Relaxed structures from a DFT study of InCp adsorbed on bare β-Ga2O3(010)

They can include metastable forms and reference structures, such as a clean host or a free molecule. Learned potentials proposed many of the starting structures, and made any amorphous part.

A slab (C5Ga48H5InO72), relaxed in r2SCAN+rVV10 with the first 40 atoms held:
131
Lattice="11.595 0 0 -2.9132 11.8541 0 0 0 29" pbc="T T F"
O 1.456 0.069 5.014
O 7.253 0.069 5.014
O 1.499 3.641 5.036
O 7.296 3.641 5.036
O 4.134 3.983 5
O 9.931 3.983 5
O -1.263 7.878 5.001
O 4.535 7.878 5.001
O 1.372 8.219 5.035
O 7.17 8.219 5.035
O 1.415 11.791 5.014
O 7.213 11.791 5.014
Ga 1.415 1.8 5.404
Ga 7.213 1.8 5.404
Ga -0.049 4.481 5.366
Ga 5.748 4.481 5.366
Ga 2.92 7.38 5.366
Ga 8.718 7.38 5.366
Ga 1.456 10.06 5.404
Ga 7.253 10.06 5.404
Ga 4.34 0.983 6.488
Ga 10.137 0.983 6.488
Ga 3.006 4.064 6.47
Ga 8.803 4.064 6.47
Ga -0.135 7.796 6.471
Ga 5.663 7.796 6.471
Ga -1.469 10.877 6.488
Ga 4.329 10.877 6.488
O 0.099 5.854 6.574
O 5.896 5.854 6.574
O 2.772 6.006 6.574
O 8.57 6.006 6.574
O 0.068 2.008 6.723
O 5.866 2.008 6.723
O 2.818 2.07 6.684
O 8.616 2.07 6.684
O 0.053 9.79 6.684
O 5.85 9.79 6.684
O 2.803 9.852 6.723
O 8.6 9.852 6.723
O 4.199 4.074 8.043
O -1.317 7.772 8.05
O 4.285 0.035 8.123
O 7.287 0.009 8.085
O 1.572 3.87 8.116
O 7.348 3.874 8.136
O 9.984 4.064 8.054
O 4.485 7.789 8.052
O 1.309 7.988 8.115
O 7.125 7.981 8.142
O -1.427 11.833 8.127
O 7.181 11.849 8.074
Ga 1.335 1.883 8.228
Ga 0.012 4.901 8.177
Ga 5.811 4.936 8.196
Ga 8.666 6.917 8.204
Ga 2.861 6.953 8.185
Ga 1.536 9.979 8.25
Ga 7.114 1.905 8.255
Ga 7.353 9.95 8.261
Ga 3.01 4.042 9.51
Ga 8.805 3.981 9.543
Ga -0.122 7.827 9.527
Ga 5.665 7.875 9.54
Ga 10.117 1.004 9.571
O 8.582 2.054 9.639
O 5.884 9.816 9.641
Ga 4.344 10.867 9.602
Ga 4.303 0.998 9.69
O 5.925 1.848 9.749
O 0.126 1.895 9.717
O 2.757 2.069 9.688
O 0.035 5.902 9.685
O 2.843 5.943 9.697
O 8.619 5.881 9.71
O 5.851 5.963 9.7
O 0.104 9.802 9.659
O 2.723 10.015 9.747
Ga -1.435 10.85 9.691
O 8.527 10.026 9.764
O 4.275 3.962 11.001
O -1.385 7.849 11.004
O 7.261 3.822 11.139
O 1.495 3.878 11.127
O 10.048 3.862 11.127
O 1.365 7.966 11.073
O 4.43 7.963 11.084
O 7.206 8.03 11.135
O 10.046 0.103 11.217
Ga 1.345 1.901 11.238
O 4.438 11.806 11.242
O 1.551 0.004 11.271
O 4.212 0.057 11.294
Ga -0.037 4.963 11.285
Ga 5.79 4.98 11.286
Ga 2.897 6.933 11.296
Ga 8.68 6.889 11.294
Ga 1.521 9.966 11.332
Ga 6.912 1.862 11.405
Ga 7.506 10.006 11.415
Ga 10.069 1.538 12.324
Ga 2.998 4.163 12.319
Ga -0.077 7.737 12.338
Ga 8.647 4.133 12.401
Ga 5.796 7.744 12.383
Ga 4.335 10.366 12.378
O 0.047 9.55 12.63
Ga 4.217 1.163 12.803
O 0.136 1.952 12.773
O 5.803 1.951 12.845
O 2.76 2.365 12.817
O 2.902 5.879 12.77
O 8.667 5.86 12.785
O -0.002 5.996 12.775
O 5.811 6.009 12.772
O 5.897 9.579 12.78
O 2.723 9.865 12.779
O 8.627 9.983 12.844
Ga -1.375 10.76 12.799
O 8.562 2.32 12.868
H 1.615 11.01 14.167
In 0.963 3.181 14.396
C 0.86 11.711 14.533
C -0.561 11.341 14.665
H -0.766 10.288 14.884
C 3.99 0.968 15.363
H 4.934 1.484 15.48
C 1.794 0.423 15.594
H 0.776 0.385 15.959
C 2.771 1.323 15.99
H 2.647 2.135 16.692

A slab (C5Ga48H5InO72), relaxed in r2SCAN+rVV10 with the first 40 atoms held:
131
Lattice="11.595 0 0 -2.9132 11.8541 0 0 0 29" pbc="T T F"
O 1.456 0.069 5.014
O 7.253 0.069 5.014
O 1.499 3.641 5.036
O 7.296 3.641 5.036
O 4.134 3.983 5
O 9.931 3.983 5
O -1.263 7.878 5.001
O 4.535 7.878 5.001
O 1.372 8.219 5.035
O 7.17 8.219 5.035
O 1.415 11.791 5.014
O 7.213 11.791 5.014
Ga 1.415 1.8 5.404
Ga 7.213 1.8 5.404
Ga -0.049 4.481 5.366
Ga 5.748 4.481 5.366
Ga 2.92 7.38 5.366
Ga 8.718 7.38 5.366
Ga 1.456 10.06 5.404
Ga 7.253 10.06 5.404
Ga 4.34 0.983 6.488
Ga 10.137 0.983 6.488
Ga 3.006 4.064 6.47
Ga 8.803 4.064 6.47
Ga -0.135 7.796 6.471
Ga 5.663 7.796 6.471
Ga -1.469 10.877 6.488
Ga 4.329 10.877 6.488
O 0.099 5.854 6.574
O 5.896 5.854 6.574
O 2.772 6.006 6.574
O 8.57 6.006 6.574
O 0.068 2.008 6.723
O 5.866 2.008 6.723
O 2.818 2.07 6.684
O 8.616 2.07 6.684
O 0.053 9.79 6.684
O 5.85 9.79 6.684
O 2.803 9.852 6.723
O 8.6 9.852 6.723
O 9.986 4.076 8.04
O 4.279 0.029 8.104
O 7.289 0.006 8.082
O 10.086 0.015 8.117
O 1.578 3.877 8.13
O 7.363 3.875 8.123
O 4.194 4.065 8.082
O -1.286 7.786 8.053
O 4.491 7.768 8.071
O 1.35 7.992 8.134
O 7.111 7.971 8.117
O -1.427 11.847 8.099
Ga 1.335 1.895 8.185
Ga 7.117 1.908 8.249
Ga 0.012 4.907 8.184
Ga 5.817 4.927 8.201
Ga 2.876 6.912 8.211
Ga 8.681 6.956 8.185
Ga 7.333 9.96 8.245
Ga 1.551 9.972 8.259
Ga 8.818 4.034 9.537
Ga -0.083 7.845 9.536
Ga 4.335 1.005 9.641
O 0.058 1.938 9.616
Ga 3.016 4.017 9.573
Ga 5.694 7.834 9.55
O 5.902 9.79 9.633
Ga -1.438 10.819 9.624
Ga 4.371 10.85 9.592
Ga 10.087 0.967 9.684
O 8.569 2.042 9.681
O 2.745 2.064 9.679
O 0.143 5.933 9.672
O 5.808 5.903 9.741
O 8.626 5.937 9.681
O 0.124 9.824 9.66
O 8.544 9.965 9.711
O 5.957 1.858 9.756
O 2.903 5.917 9.752
O 2.707 10.101 9.775
O 10.131 4.008 10.999
O -1.334 7.86 11.013
Ga 1.186 1.892 11.073
O 7.375 3.876 11.081
O 1.405 8.037 11.088
O 4.457 7.989 11.094
O 7.212 7.983 11.11
O 1.532 0.004 11.165
O 1.563 3.844 11.187
O 4.287 3.786 11.202
O 4.542 11.761 11.217
O 10.154 0.034 11.312
O 4.213 0.238 11.337
Ga 7.253 1.858 11.321
Ga 5.833 4.895 11.329
Ga 0.041 5.017 11.291
Ga 8.731 6.882 11.298
Ga 2.916 6.983 11.313
Ga 7.532 9.946 11.368
Ga 1.572 10.068 11.393
Ga 8.818 4.112 12.343
Ga 4.486 1.745 12.399
Ga 5.822 7.704 12.388
Ga -0.027 7.789 12.352
Ga 4.399 10.346 12.382
Ga 2.93 4.227 12.486
O 8.775 2.297 12.649
O 0.267 1.961 12.714
O 0.111 9.617 12.684
O 8.726 9.799 12.739
Ga -1.355 10.718 12.703
Ga 10.196 1.144 12.815
O 6.151 2.003 12.802
O 8.717 5.836 12.776
O 2.923 5.959 12.799
O 5.812 5.972 12.779
O 0.074 6.051 12.774
O 5.948 9.534 12.813
O 2.772 9.927 12.796
O 3.067 2.542 13.298
In 1.614 1.079 14.138
H 8.822 0.693 14.721
C 9.906 0.601 14.817
H 7.29 10.233 14.968
C 7.602 11.216 15.284
H 10.394 2.725 15.409
C 10.635 1.673 15.471
C 8.652 11.519 16.1
C 0.086 1.11 16.194
H -2.271 10.812 16.566
H 0.734 1.652 16.874
